Relaxed point defects in BiLaPr2O4I4 (P4mm)

Each is one defect in a periodic cell, named by the atoms that it adds and removes. Nearby atoms may have rearranged, and its site needn't be the most stable one. Unless it was free, the lattice is the bulk crystal's, which may come from another functional.

One I vacancy (Bi4I15La4O16Pr8, charge +1), relaxed in r2SCAN+rVV10:
47
Lattice="-11.5667 0 0 0 -11.5667 0 -5.7834 -5.7834 9.1881" pbc="T T T"
O -4.35 -10.154 0.091
O -1.434 -10.153 0.088
O -10.128 -10.146 0.137
O -7.222 -10.146 0.138
O -10.135 -7.202 0.068
O -7.212 -7.2 0.07
O -4.365 -7.223 0.115
O -1.417 -7.223 0.112
O -10.136 -4.375 0.064
O -7.215 -4.374 0.065
O -4.364 -4.352 0.115
O -1.418 -4.354 0.112
O -10.129 -1.426 0.128
O -7.223 -1.425 0.133
O -4.351 -1.417 0.088
O -1.436 -1.422 0.085
Bi -11.632 -11.569 1.192
Bi -5.72 -11.569 1.194
Bi -11.561 -5.783 1.205
Bi -5.791 -5.785 1.207
La -8.676 -8.609 1.3
La -8.676 -2.965 1.294
La -2.892 -8.675 1.354
La -2.893 -2.896 1.351
I -2.879 -11.567 3.175
I -11.491 -8.77 3.183
I -5.878 -8.768 3.19
I -8.654 -5.786 3.184
I -2.872 -5.777 3.181
I -11.507 -2.841 3.184
I -5.857 -2.838 3.192
I -14.459 -14.457 6.245
I -11.534 -11.572 6.198
I -5.816 -11.566 6.195
I -14.463 -8.672 6.249
I -8.68 -8.697 6.244
I -11.58 -5.789 6.203
I -5.78 -5.791 6.203
I -8.681 -14.431 6.251
Pr -14.457 -11.573 8.022
Pr -8.674 -5.788 8.037
Pr -11.571 -14.47 8.085
Pr -5.777 -14.469 8.079
Pr -8.677 -11.572 8.109
Pr -11.57 -8.674 8.084
Pr -5.779 -8.674 8.08
Pr -14.456 -5.782 8.098

One I vacancy (Bi4I15La4O16Pr8, charge -1), relaxed in r2SCAN+rVV10:
47
Lattice="-11.5667 0 0 0 -11.5667 0 -5.7834 -5.7834 9.1881" pbc="T T T"
O -4.424 -10.163 0.112
O -10.092 -10.093 0.079
O -7.223 -10.136 0.074
O -10.143 -7.204 0.089
O -7.207 -7.203 0.056
O -4.368 -7.218 0.083
O -1.414 -7.18 0.115
O -10.142 -4.372 0.092
O -7.209 -4.373 0.059
O -4.367 -4.357 0.091
O -1.414 -4.395 0.117
O -10.091 -1.483 0.074
O -7.221 -1.435 0.076
O -4.424 -1.409 0.114
Bi -5.781 -11.568 1.209
Bi -11.568 -5.787 1.199
Bi -5.781 -5.788 1.184
La -8.664 -8.656 1.303
La -2.876 -8.722 1.333
La -8.66 -2.915 1.305
La -2.878 -2.848 1.334
Bi -10.795 -11.573 1.717
I -2.972 -11.572 3.172
I -11.539 -8.733 3.182
I -5.883 -8.732 3.19
I -8.651 -5.782 3.165
I -2.883 -5.773 3.171
I -11.53 -2.876 3.181
I -5.867 -2.875 3.179
I -14.466 -14.453 6.24
I -8.713 -14.379 6.193
I -11.589 -11.573 6.194
I -5.817 -11.563 6.211
I -14.462 -8.681 6.237
I -8.71 -8.747 6.179
I -11.569 -5.783 6.21
I -5.806 -5.79 6.206
Pr -11.564 -14.474 8.069
Pr -5.829 -14.506 8.115
Pr -14.485 -11.57 8.06
Pr -8.668 -11.569 8.101
Pr -11.564 -8.67 8.073
Pr -5.83 -8.637 8.118
Pr -14.465 -5.788 8.081
Pr -8.626 -5.788 8.128
O -7.403 -15.744 9.142
O -7.405 -7.398 9.141

One La vacancy (Bi4I16La3O16Pr8, charge -3), relaxed in r2SCAN+rVV10:
47
Lattice="-11.5667 0 0 0 -11.5667 0 -5.7834 -5.7834 9.1881" pbc="T T T"
O -4.315 -10.141 0.125
O -1.464 -10.139 0.127
O -4.318 -7.218 0.126
O -1.463 -7.219 0.127
O -4.354 -4.362 0.116
O -1.426 -4.362 0.116
O -10.135 -4.323 0.13
O -7.215 -4.323 0.128
O -10.135 -1.469 0.126
O -7.214 -1.472 0.123
O -4.353 -1.434 0.111
O -1.427 -1.435 0.115
Bi -11.505 -11.507 1.215
Bi -5.843 -11.512 1.216
Bi -11.506 -5.849 1.215
Bi -5.846 -5.849 1.216
La -2.893 -2.896 1.345
La -2.893 -8.679 1.389
La -8.673 -2.892 1.39
I -8.662 -11.549 3.093
I -11.575 -8.698 3.114
I -5.806 -8.693 3.093
I -8.66 -5.777 3.107
I -2.874 -11.596 3.211
I -2.881 -5.749 3.211
I -11.606 -2.91 3.209
I -5.763 -2.917 3.214
I -11.524 -11.528 6.188
I -5.824 -11.528 6.176
I -11.527 -5.826 6.19
I -5.829 -5.83 6.176
I -14.461 -14.455 6.272
I -8.679 -14.45 6.279
I -14.466 -8.666 6.283
I -8.674 -8.669 6.262
Pr -11.584 -14.464 8.134
Pr -5.762 -14.463 8.134
Pr -14.457 -11.59 8.134
Pr -8.673 -11.577 8.133
Pr -11.569 -8.683 8.132
Pr -5.776 -8.68 8.134
Pr -14.458 -5.767 8.134
Pr -8.671 -5.784 8.132
O -16.068 -16.072 9.118
O -12.844 -16.075 9.115
O -16.066 -12.853 9.119
O -12.847 -12.852 9.117

One La vacancy (Bi4I16La3O16Pr8, charge -2, atomic moments summing to 0.7 μB), relaxed in r2SCAN+rVV10:
47
Lattice="-11.5667 0 0 0 -11.5667 0 -5.7834 -5.7834 9.1881" pbc="T T T"
O -4.316 -10.142 0.122
O -1.464 -10.139 0.126
O -4.32 -7.22 0.12
O -1.463 -7.216 0.126
O -4.354 -4.362 0.115
O -1.425 -4.363 0.114
O -10.137 -4.324 0.127
O -7.216 -4.322 0.125
O -10.134 -1.467 0.119
O -7.212 -1.47 0.12
O -4.354 -1.434 0.116
O -1.426 -1.434 0.114
Bi -11.505 -11.51 1.185
Bi -5.836 -11.518 1.182
Bi -11.518 -5.836 1.18
Bi -5.844 -5.849 1.185
La -2.891 -2.897 1.329
La -2.896 -8.68 1.363
La -8.674 -2.889 1.363
I -8.673 -11.538 3.142
I -5.814 -8.687 3.14
I -2.874 -11.585 3.245
I -11.578 -8.726 3.168
I -8.626 -5.773 3.165
I -2.878 -5.754 3.239
I -11.6 -2.914 3.235
I -5.766 -2.913 3.246
I -11.521 -11.528 6.194
I -5.822 -11.532 6.187
I -11.527 -5.828 6.184
I -5.824 -5.83 6.19
I -14.468 -14.459 6.271
I -8.677 -14.447 6.286
I -14.467 -8.67 6.286
I -8.676 -8.669 6.276
Pr -11.591 -14.466 8.116
Pr -5.758 -14.461 8.119
Pr -14.46 -11.594 8.117
Pr -8.676 -11.575 8.116
Pr -11.568 -8.683 8.116
Pr -5.778 -8.677 8.115
Pr -14.455 -5.762 8.116
Pr -8.671 -5.785 8.116
O -16.065 -16.07 9.111
O -12.847 -16.073 9.115
O -16.066 -12.853 9.121
O -12.851 -12.854 9.108

One Pr vacancy (Bi4I16La4O16Pr7, charge -3), loosely relaxed in r2SCAN+rVV10:
47
Lattice="-11.5667 0 0 0 -11.5667 0 -5.7834 -5.7834 9.1881" pbc="T T T"
O -4.361 -1.413 0.048
O -1.416 -1.413 0.048
O -4.36 -10.159 0.056
O -1.417 -10.157 0.053
O -10.143 -10.131 0.072
O -7.201 -10.131 0.072
O -10.104 -7.218 0.091
O -7.241 -7.217 0.096
O -10.103 -4.351 0.091
O -7.242 -4.352 0.093
O -10.144 -1.436 0.069
O -7.2 -1.438 0.069
O -4.474 -7.299 0.246
O -1.303 -7.302 0.243
O -4.475 -4.274 0.238
O -1.303 -4.272 0.236
Bi -11.59 -11.568 1.165
Bi -5.755 -11.568 1.167
Bi -11.64 -5.785 1.195
Bi -5.708 -5.785 1.197
La -8.674 -8.651 1.319
La -2.888 -8.585 1.261
La -2.888 -2.985 1.25
La -8.673 -2.916 1.315
I -2.878 -11.562 3.088
I -8.668 -11.562 3.157
I -11.549 -8.751 3.218
I -5.809 -8.756 3.215
I -8.662 -5.775 3.188
I -2.872 -5.772 3.207
I -11.556 -2.847 3.207
I -5.816 -2.85 3.212
I -11.631 -11.578 6.235
I -5.725 -11.579 6.235
I -11.604 -5.781 6.209
I -5.745 -5.782 6.207
I -14.465 -14.488 6.259
I -8.677 -14.456 6.309
I -8.679 -8.66 6.303
I -14.459 -8.626 6.256
Pr -8.67 -5.784 8.041
Pr -11.53 -14.397 8.09
Pr -5.812 -14.397 8.085
Pr -14.455 -11.569 8.086
Pr -11.533 -8.743 8.083
Pr -5.81 -8.742 8.08
Pr -14.454 -5.784 8.098

One Bi vacancy (Bi3I16La4O16Pr8, charge -3), loosely relaxed in r2SCAN+rVV10:
47
Lattice="-11.5667 0 0 0 -11.5667 0 -5.7834 -5.7834 9.1881" pbc="T T T"
O -7.174 -10.15 0.124
O -4.393 -10.15 0.12
O -10.149 -7.174 0.122
O -7.211 -7.214 0.096
O -4.357 -7.212 0.09
O -1.418 -7.175 0.118
O -10.148 -4.396 0.127
O -7.21 -4.359 0.099
O -4.355 -4.358 0.1
O -1.419 -4.395 0.126
O -7.173 -1.421 0.125
O -4.395 -1.421 0.124
Bi -5.783 -11.568 1.242
Bi -11.568 -5.787 1.243
Bi -5.783 -5.787 1.197
La -8.727 -8.726 1.336
La -2.843 -8.724 1.334
La -8.726 -2.842 1.339
La -2.84 -2.841 1.339
I -8.653 -11.565 3.147
I -2.891 -11.561 3.152
I -11.574 -8.682 3.154
I -5.799 -8.663 3.182
I -8.627 -5.77 3.181
I -2.91 -5.773 3.181
I -11.57 -2.916 3.151
I -5.79 -2.939 3.181
I -14.424 -14.414 6.217
I -8.71 -14.417 6.227
I -11.571 -11.571 6.223
I -5.792 -11.56 6.239
I -14.422 -8.709 6.212
I -8.72 -8.71 6.219
I -11.578 -5.787 6.235
I -5.787 -5.793 6.218
Pr -11.568 -14.482 8.112
Pr -14.477 -11.567 8.114
Pr -8.655 -11.565 8.113
Pr -11.566 -8.66 8.115
Pr -5.781 -14.522 8.159
Pr -5.784 -8.618 8.164
Pr -14.519 -5.785 8.162
Pr -8.615 -5.788 8.16
O -7.385 -15.75 9.15
O -15.748 -15.75 9.153
O -15.749 -7.387 9.152
O -7.384 -7.386 9.153

One Bi vacancy (Bi3I16La4O16Pr8, charge -2, atomic moments summing to 0.7 μB), loosely relaxed in r2SCAN+rVV10:
47
Lattice="-11.5667 0 0 0 -11.5667 0 -5.7834 -5.7834 9.1881" pbc="T T T"
O -7.173 -10.154 0.12
O -4.397 -10.154 0.117
O -10.152 -7.173 0.119
O -7.207 -7.211 0.086
O -4.361 -7.209 0.082
O -1.415 -7.172 0.116
O -10.151 -4.398 0.121
O -7.206 -4.363 0.088
O -4.358 -4.362 0.09
O -1.416 -4.396 0.122
O -7.171 -1.417 0.119
O -4.396 -1.417 0.119
Bi -5.786 -11.568 1.208
Bi -11.568 -5.784 1.207
Bi -5.784 -5.786 1.176
La -8.713 -8.714 1.322
La -2.858 -8.71 1.315
La -8.711 -2.857 1.318
La -2.854 -2.854 1.322
I -8.699 -11.571 3.184
I -2.844 -11.557 3.176
I -11.575 -8.721 3.177
I -5.795 -8.676 3.209
I -8.638 -5.773 3.203
I -2.896 -5.773 3.204
I -11.568 -2.871 3.179
I -5.793 -2.924 3.202
I -14.425 -14.413 6.231
I -8.711 -14.419 6.232
I -11.57 -11.576 6.237
I -5.79 -11.561 6.234
I -14.425 -8.706 6.226
I -8.717 -8.705 6.232
I -11.576 -5.789 6.242
I -5.783 -5.795 6.225
Pr -11.568 -14.483 8.093
Pr -14.477 -11.569 8.094
Pr -8.655 -11.567 8.094
Pr -11.565 -8.66 8.095
Pr -5.784 -14.532 8.153
Pr -5.784 -8.606 8.156
Pr -14.531 -5.785 8.154
Pr -8.604 -5.785 8.153
O -15.748 -15.748 9.167
O -7.387 -15.749 9.17
O -15.748 -7.387 9.168
O -7.386 -7.387 9.167

One interstitial O atom (Bi4I16La4O17Pr8, charge -2), loosely relaxed in r2SCAN+rVV10:
49
Lattice="-11.5667 0 0 0 -11.5667 0 -5.7834 -5.7834 9.1881" pbc="T T T"
O -7.169 -1.427 0.046
O -4.36 -10.174 0.058
O -1.426 -10.17 0.062
O -10.122 -10.123 0.113
O -7.232 -10.125 0.113
O -10.113 -7.237 0.121
O -7.238 -7.234 0.123
O -4.378 -7.194 0.111
O -1.405 -7.199 0.118
O -10.163 -4.377 0.083
O -7.183 -4.371 0.068
O -10.18 -1.424 0.058
O -4.411 -1.358 0.192
O -1.368 -1.345 0.213
O -4.483 -4.464 0.319
O -1.288 -4.484 0.352
Bi -11.545 -11.557 1.24
Bi -5.804 -11.562 1.227
La -8.675 -2.888 1.233
La -2.895 -8.678 1.271
Bi -11.504 -5.843 1.324
Bi -5.836 -5.83 1.301
La -2.888 -2.918 1.335
La -8.678 -8.681 1.428
I -8.663 -11.633 3.131
I -5.707 -8.721 3.144
I -8.659 -5.633 3.138
I -2.881 -11.551 3.191
I -11.673 -8.73 3.153
I -2.881 -5.809 3.233
I -11.551 -2.881 3.209
I -5.821 -2.882 3.199
I -8.728 -8.509 5.36
I -11.525 -11.558 6.237
I -5.836 -11.542 6.232
I -11.587 -5.761 6.219
I -5.782 -5.781 6.227
I -8.675 -14.452 6.32
I -14.473 -14.425 6.259
I -14.469 -8.69 6.314
Pr -11.563 -14.452 8.115
Pr -5.791 -14.453 8.117
Pr -14.46 -11.561 8.112
Pr -11.347 -8.719 8.098
Pr -6.012 -8.724 8.119
Pr -8.669 -5.929 8.082
Pr -14.462 -5.79 8.095
Pr -8.662 -11.365 8.173
O -8.62 -8.927 8.187

One interstitial O atom (Bi4I16La4O17Pr8, charge -1, atomic moments summing to 0.8 μB), loosely relaxed in r2SCAN+rVV10:
49
Lattice="-11.5667 0 0 0 -11.5667 0 -5.7834 -5.7834 9.1881" pbc="T T T"
O -4.358 -10.155 0.074
O -10.136 -10.137 0.115
O -7.22 -10.138 0.111
O -1.433 -10.147 0.095
O -10.123 -7.234 0.13
O -7.22 -7.221 0.116
O -4.365 -7.203 0.119
O -1.4 -7.215 0.149
O -10.143 -4.391 0.146
O -7.21 -4.359 0.093
O -10.155 -1.425 0.116
O -7.202 -1.432 0.069
O -4.374 -1.417 0.065
O -4.428 -4.4 0.177
O -1.39 -1.362 0.174
O -1.315 -4.475 0.383
Bi -11.565 -11.578 1.247
Bi -5.784 -11.576 1.194
Bi -5.781 -5.791 1.248
La -2.9 -8.674 1.32
La -8.685 -2.891 1.315
La -2.878 -2.911 1.273
La -8.668 -8.688 1.364
Bi -11.514 -5.843 1.353
I -8.638 -11.572 3.173
I -2.9 -11.57 3.166
I -11.637 -8.724 3.17
I -5.788 -8.725 3.178
I -2.918 -5.788 3.217
I -8.632 -5.722 3.177
I -11.565 -2.877 3.217
I -5.787 -2.889 3.166
I -9.024 -8.332 5.73
I -11.539 -11.566 6.234
I -5.819 -11.539 6.225
I -5.801 -5.817 6.236
I -11.678 -5.681 6.219
I -14.506 -14.411 6.276
I -8.665 -14.445 6.3
I -14.478 -8.692 6.298
O -8.229 -9.129 7.859
Pr -5.79 -14.457 8.127
Pr -11.566 -14.443 8.104
Pr -14.467 -11.568 8.125
Pr -8.609 -11.473 8.141
Pr -11.529 -8.697 8.076
Pr -5.887 -8.75 8.137
Pr -14.482 -5.789 8.102
Pr -8.662 -5.825 8.077

One interstitial I atom (Bi4I17La4O16Pr8, charge +1), relaxed in r2SCAN+rVV10:
49
Lattice="-11.5667 0 0 0 -11.5667 0 -5.7834 -5.7834 9.1881" pbc="T T T"
O -10.157 -7.218 0.023
O -4.361 -1.454 0.007
O -10.155 -10.17 0.094
O -1.437 -10.157 0.055
O -7.22 -10.144 0.082
O -4.35 -10.137 0.071
O -7.204 -7.207 0.075
O -4.365 -7.217 0.084
O -1.43 -7.229 0.06
O -10.166 -4.386 0.056
O -7.219 -4.375 0.052
O -4.373 -4.362 0.055
O -1.442 -4.376 0.073
O -10.167 -1.45 0.074
O -1.455 -1.451 0.051
O -7.239 -1.442 0.083
Bi -11.64 -11.576 1.142
Bi -5.736 -11.627 1.11
La -8.722 -8.621 1.215
Bi -11.582 -5.807 1.166
Bi -5.796 -5.754 1.162
La -2.855 -8.685 1.29
La -8.699 -2.975 1.254
La -2.921 -2.901 1.294
I -2.925 -11.559 3.139
I -11.533 -8.753 3.147
I -8.652 -5.814 3.146
I -5.85 -2.853 3.138
I -2.828 -5.743 3.175
I -11.719 -3.096 3.212
I -5.371 -8.22 3.404
I -9.441 -12.293 3.505
I -7.397 -10.34 3.569
I -14.47 -14.482 6.247
I -11.591 -5.8 6.199
I -5.796 -5.755 6.214
I -8.692 -14.52 6.299
I -11.658 -11.577 6.26
I -5.732 -11.639 6.316
I -14.461 -8.674 6.257
I -8.733 -8.641 6.334
Pr -5.79 -14.489 8.035
Pr -14.462 -11.581 8.027
Pr -11.598 -8.686 8.031
Pr -8.69 -5.786 8.028
Pr -11.573 -14.475 8.063
Pr -8.693 -11.587 8.077
Pr -5.8 -8.687 8.06
Pr -14.471 -5.798 8.063

One interstitial I atom (Bi4I17La4O16Pr8, charge -1), loosely relaxed in r2SCAN+rVV10:
49
Lattice="-11.5667 0 0 0 -11.5667 0 -5.7834 -5.7834 9.1881" pbc="T T T"
O -4.338 -7.185 0.049
O -7.113 -4.365 0.048
O -7.157 -7.217 0.094
O -4.29 -4.331 0.098
O -10.103 -10.168 0.184
O -1.369 -10.136 0.177
O -10.125 -7.249 0.24
O -1.326 -7.233 0.244
O -10.119 -4.311 0.234
O -1.325 -4.301 0.243
O -10.095 -1.413 0.186
O -1.359 -1.389 0.176
Bi -5.73 -11.542 1.012
Bi -5.726 -5.774 1.189
Bi -11.513 -11.557 1.287
La -8.579 -8.699 1.342
La -2.907 -8.659 1.314
La -8.556 -2.877 1.324
La -2.871 -2.856 1.343
Bi -11.508 -5.781 1.384
I -8.329 -11.585 2.915
I -3.136 -11.504 2.862
I -5.747 -8.631 3.167
I -8.591 -5.758 3.158
I -2.822 -5.779 3.16
I -5.727 -2.952 3.164
I -11.54 -8.739 3.253
I -11.499 -2.853 3.252
I -13.154 -11.845 5.726
I -10.061 -11.317 5.792
I -11.505 -5.777 6.17
I -14.635 -14.797 6.287
I -8.49 -14.559 6.304
I -5.733 -11.558 6.324
I -14.523 -8.545 6.296
I -8.398 -8.348 6.276
I -5.755 -5.787 6.296
Pr -11.559 -14.355 7.918
Pr -11.459 -8.746 7.947
Pr -14.433 -5.812 8.099
Pr -8.593 -5.747 8.099
Pr -5.73 -14.487 8.174
Pr -5.725 -8.639 8.172
Pr -14.519 -11.568 8.255
Pr -8.487 -11.551 8.253
O -12.942 -15.856 9.149
O -10.133 -15.827 9.136
O -12.91 -7.283 9.149
O -10.088 -7.252 9.158

One interstitial La atom (Bi4I16La5O16Pr8, charge +3), loosely relaxed in r2SCAN+rVV10:
49
Lattice="-11.5667 0 0 0 -11.5667 0 -5.7834 -5.7834 9.1881" pbc="T T T"
O -1.416 -10.15 0.003
O -10.135 -10.147 0.001
O -7.165 -10.139 0.025
O -4.389 -10.141 0.027
O -10.13 -7.175 0.022
O -1.422 -7.176 0.027
O -10.13 -4.4 0.023
O -1.425 -4.398 0.031
O -7.165 -1.432 0.025
O -4.388 -1.434 0.028
O -1.418 -1.429 0.001
La -5.791 -5.78 0.774
Bi -5.777 -11.57 1.112
Bi -11.558 -5.788 1.112
Bi -11.561 -11.569 1.175
La -8.7 -8.707 1.202
La -2.855 -8.708 1.202
La -8.704 -2.861 1.201
La -2.856 -2.862 1.211
I -8.638 -11.564 3.076
I -2.876 -11.559 3.089
I -11.569 -8.687 3.084
I -11.56 -2.925 3.085
I -5.778 -8.721 3.167
I -8.662 -5.775 3.158
I -2.83 -5.777 3.179
I -5.79 -2.89 3.166
Bi -5.737 -5.782 3.933
I -14.527 -14.525 6.129
I -8.608 -14.518 6.14
I -11.563 -11.572 6.11
I -5.79 -11.576 6.09
I -14.52 -8.605 6.131
I -8.612 -8.612 6.129
I -11.557 -5.78 6.092
I -5.777 -5.79 6.675
Pr -11.56 -14.502 7.891
Pr -14.496 -11.571 7.878
Pr -8.628 -11.57 7.897
Pr -11.559 -8.633 7.884
Pr -5.778 -14.384 8.049
Pr -5.781 -8.761 8.047
Pr -14.372 -5.786 8.046
Pr -8.751 -5.789 8.049
O -13.057 -13.06 9.058
O -10.069 -13.062 9.073
O -13.056 -10.074 9.05
O -10.07 -10.072 9.068
O -15.92 -7.211 9.183

One interstitial La atom (Bi4I16La5O16Pr8, charge +2, atomic moments summing to 0.8 μB), loosely relaxed in r2SCAN+rVV10:
49
Lattice="-11.5667 0 0 0 -11.5667 0 -5.7834 -5.7834 9.1881" pbc="T T T"
O -7.178 -10.144 0.015
O -4.398 -10.139 0.033
O -10.137 -7.18 0.003
O -1.425 -7.177 0.028
O -10.137 -4.395 0.004
O -1.427 -4.398 0.03
O -7.178 -1.426 0.014
O -4.398 -1.434 0.03
O -10.13 -10.13 0.06
O -1.447 -10.127 0.081
O -10.131 -1.443 0.056
O -1.448 -1.448 0.079
La -5.83 -5.78 0.691
Bi -5.792 -11.569 1.108
Bi -11.546 -5.787 1.1
Bi -11.57 -11.569 1.198
La -8.686 -8.684 1.212
La -2.882 -8.685 1.227
La -8.686 -2.885 1.21
La -2.884 -2.886 1.227
I -8.633 -11.565 3.089
I -2.878 -11.56 3.098
I -11.554 -8.687 3.094
I -8.598 -5.78 3.14
I -11.548 -2.925 3.09
I -5.776 -8.753 3.177
I -2.656 -5.781 3.193
I -5.779 -2.854 3.172
Bi -5.525 -5.809 3.782
I -14.547 -14.547 6.12
I -8.614 -14.518 6.14
I -11.569 -11.569 6.099
I -5.799 -11.57 6.096
I -14.547 -8.583 6.12
I -8.615 -8.611 6.136
I -11.544 -5.779 6.102
I -5.854 -5.783 6.722
Pr -14.531 -11.57 7.847
Pr -11.564 -14.522 7.88
Pr -8.623 -11.57 7.896
Pr -11.564 -8.613 7.872
Pr -5.793 -14.423 8.064
Pr -5.794 -8.719 8.063
Pr -14.428 -5.785 8.057
Pr -8.729 -5.786 8.08
O -13.09 -13.081 8.999
O -10.07 -13.073 9.049
O -13.089 -10.054 8.993
O -10.072 -10.063 9.042

One interstitial Pr atom (Bi4I16La4O16Pr9, charge +3), loosely relaxed in r2SCAN+rVV10:
49
Lattice="-11.5667 0 0 0 -11.5667 0 -5.7834 -5.7834 9.1881" pbc="T T T"
O -1.414 -10.151 0.004
O -10.135 -10.147 0.002
O -7.164 -10.138 0.027
O -4.388 -10.141 0.028
O -10.13 -7.175 0.024
O -1.423 -7.175 0.027
O -10.13 -4.399 0.025
O -1.426 -4.399 0.031
O -7.164 -1.433 0.025
O -4.389 -1.434 0.029
O -1.418 -1.429 0.003
Pr -5.789 -5.781 0.779
Bi -5.778 -11.57 1.111
Bi -11.558 -5.787 1.111
Bi -11.561 -11.569 1.176
La -8.7 -8.706 1.202
La -2.856 -8.707 1.201
La -8.701 -2.862 1.2
La -2.858 -2.864 1.209
I -8.638 -11.566 3.078
I -2.881 -11.559 3.085
I -11.565 -8.684 3.084
I -8.658 -5.772 3.147
I -11.561 -2.927 3.083
I -5.78 -8.71 3.158
I -2.84 -5.78 3.163
I -5.789 -2.893 3.153
Bi -5.75 -5.792 3.935
I -14.525 -14.524 6.131
I -8.608 -14.515 6.136
I -11.565 -11.572 6.099
I -5.787 -11.577 6.096
I -14.518 -8.603 6.131
I -8.611 -8.611 6.127
I -11.557 -5.78 6.093
I -5.774 -5.787 6.681
Pr -11.559 -14.496 7.896
Pr -14.49 -11.569 7.884
Pr -8.636 -11.569 7.9
Pr -11.558 -8.642 7.889
Pr -5.776 -14.382 8.049
Pr -5.78 -8.763 8.047
Pr -14.369 -5.786 8.047
Pr -8.75 -5.789 8.049
O -13.057 -13.06 9.059
O -10.07 -13.061 9.074
O -13.056 -10.076 9.052
O -10.07 -10.073 9.07
O -15.919 -7.212 9.183

One interstitial Pr atom (Bi4I16La4O16Pr9, charge +2, atomic moments summing to 0.8 μB), loosely relaxed in r2SCAN+rVV10:
49
Lattice="-11.5667 0 0 0 -11.5667 0 -5.7834 -5.7834 9.1881" pbc="T T T"
O -7.175 -10.144 0.018
O -4.392 -10.14 0.03
O -10.136 -7.179 0.011
O -1.424 -7.177 0.03
O -10.137 -4.394 0.009
O -1.425 -4.395 0.029
O -7.175 -1.427 0.016
O -4.393 -1.432 0.026
O -10.125 -10.128 0.062
O -1.445 -10.126 0.077
O -10.127 -1.443 0.057
O -1.445 -1.448 0.075
Pr -5.819 -5.778 0.695
Bi -5.787 -11.57 1.106
Bi -11.55 -5.785 1.101
Bi -11.568 -11.568 1.194
La -8.682 -8.683 1.215
La -2.884 -8.683 1.227
La -8.683 -2.885 1.211
La -2.885 -2.887 1.226
I -8.629 -11.564 3.09
I -2.882 -11.562 3.096
I -11.56 -8.678 3.093
I -8.641 -5.781 3.141
I -11.553 -2.933 3.091
I -5.78 -8.775 3.176
I -2.678 -5.779 3.195
I -5.784 -2.842 3.169
Bi -5.595 -5.822 3.754
I -14.546 -14.546 6.119
I -8.607 -14.527 6.139
I -11.564 -11.567 6.098
I -5.792 -11.571 6.096
I -14.547 -8.586 6.122
I -8.604 -8.607 6.131
I -11.546 -5.778 6.096
I -5.828 -5.778 6.712
Pr -11.563 -14.515 7.885
Pr -14.521 -11.57 7.858
Pr -8.625 -11.57 7.898
Pr -11.563 -8.619 7.875
Pr -5.788 -14.419 8.063
Pr -5.79 -8.719 8.059
Pr -14.421 -5.784 8.055
Pr -8.724 -5.786 8.071
O -13.085 -13.079 9.011
O -13.085 -10.053 9.003
O -10.068 -10.062 9.041
O -10.067 -13.072 9.051

One interstitial Bi atom (Bi5I16La4O16Pr8, charge +5), loosely relaxed in r2SCAN+rVV10:
49
Lattice="-11.5667 0 0 0 -11.5667 0 -5.7834 -5.7834 9.1881" pbc="T T T"
O -7.152 -7.249 0.009
O -4.332 -7.239 0.01
O -10.098 -1.507 0.04
O -10.093 -10.159 0.146
O -4.317 -10.221 0.122
O -1.396 -10.176 0.073
O -10.103 -7.236 0.088
O -1.389 -7.223 0.063
O -7.188 -4.411 0.134
O -4.282 -4.397 0.116
O -7.133 -10.206 0.2
O -4.275 -1.423 0.192
O -7.171 -1.45 0.308
Bi -11.538 -11.696 1.001
Bi -5.783 -5.881 1.145
Bi -11.471 -5.724 1.067
La -2.899 -8.693 1.199
La -2.751 -2.914 1.234
Bi -5.701 -11.553 1.257
La -8.563 -8.646 1.275
La -8.705 -2.993 1.343
I -5.689 -8.718 3.174
I -8.694 -5.865 3.159
I -11.571 -2.974 3.159
I -8.728 -11.559 3.331
I -2.452 -11.325 3.437
I -12.567 -7.409 3.517
I -3.304 -5.367 3.532
I -5.293 -3.24 3.507
Bi -11.282 -10.122 4.089
I -5.726 -11.612 6.105
I -8.926 -8.728 6.055
I -8.65 -14.494 6.209
I -5.801 -5.861 6.248
I -14.362 -14.481 6.358
I -11.532 -11.721 6.421
I -14.359 -8.698 6.36
I -11.53 -5.765 6.386
Pr -5.711 -8.724 7.901
Pr -5.742 -14.489 8.041
Pr -14.46 -11.601 8.034
Pr -8.591 -11.603 8.026
Pr -8.648 -5.798 7.999
Pr -11.516 -14.592 8.072
Pr -14.391 -5.819 8.137
Pr -11.536 -8.66 8.25
O -7.157 -10.129 9.14
O -7.161 -7.26 9.13
O -15.869 -10.131 9.179

One interstitial Bi atom (Bi5I16La4O16Pr8, charge +3), loosely relaxed in r2SCAN+rVV10:
49
Lattice="-11.5667 0 0 0 -11.5667 0 -5.7834 -5.7834 9.1881" pbc="T T T"
O -10.13 -10.139 0.034
O -7.175 -10.126 0.02
O -4.384 -10.129 0.022
O -1.429 -10.139 0.033
O -10.117 -7.183 0.02
O -1.438 -7.183 0.022
O -10.116 -4.391 0.02
O -1.438 -4.391 0.022
O -7.176 -1.45 0.021
O -10.132 -1.435 0.03
O -4.384 -1.448 0.023
O -1.428 -1.437 0.032
Bi -5.779 -5.79 0.678
Bi -5.779 -11.567 1.102
Bi -11.563 -5.788 1.101
Bi -11.564 -11.57 1.185
La -8.69 -8.696 1.232
La -2.87 -8.696 1.229
La -8.691 -2.874 1.232
La -2.87 -2.876 1.233
I -8.643 -11.563 3.078
I -2.887 -11.558 3.079
I -11.569 -8.681 3.077
I -11.568 -2.925 3.08
I -5.799 -8.769 3.211
I -8.728 -5.761 3.218
I -2.783 -5.765 3.217
I -5.803 -2.824 3.224
Bi -5.761 -5.786 3.704
I -11.565 -11.57 6.08
I -5.784 -11.569 6.105
I -11.563 -5.786 6.106
I -14.508 -14.504 6.157
I -8.63 -14.505 6.162
I -14.503 -8.63 6.155
I -8.633 -8.632 6.155
I -5.784 -5.789 6.566
Pr -11.564 -14.519 7.869
Pr -14.508 -11.57 7.871
Pr -8.614 -11.569 7.873
Pr -11.563 -8.626 7.875
Pr -5.778 -14.414 8.057
Pr -5.779 -8.731 8.054
Pr -14.404 -5.788 8.055
Pr -8.72 -5.79 8.056
O -13.002 -13.012 9.067
O -10.122 -13.012 9.06
O -13.001 -10.133 9.072
O -10.119 -10.13 9.073
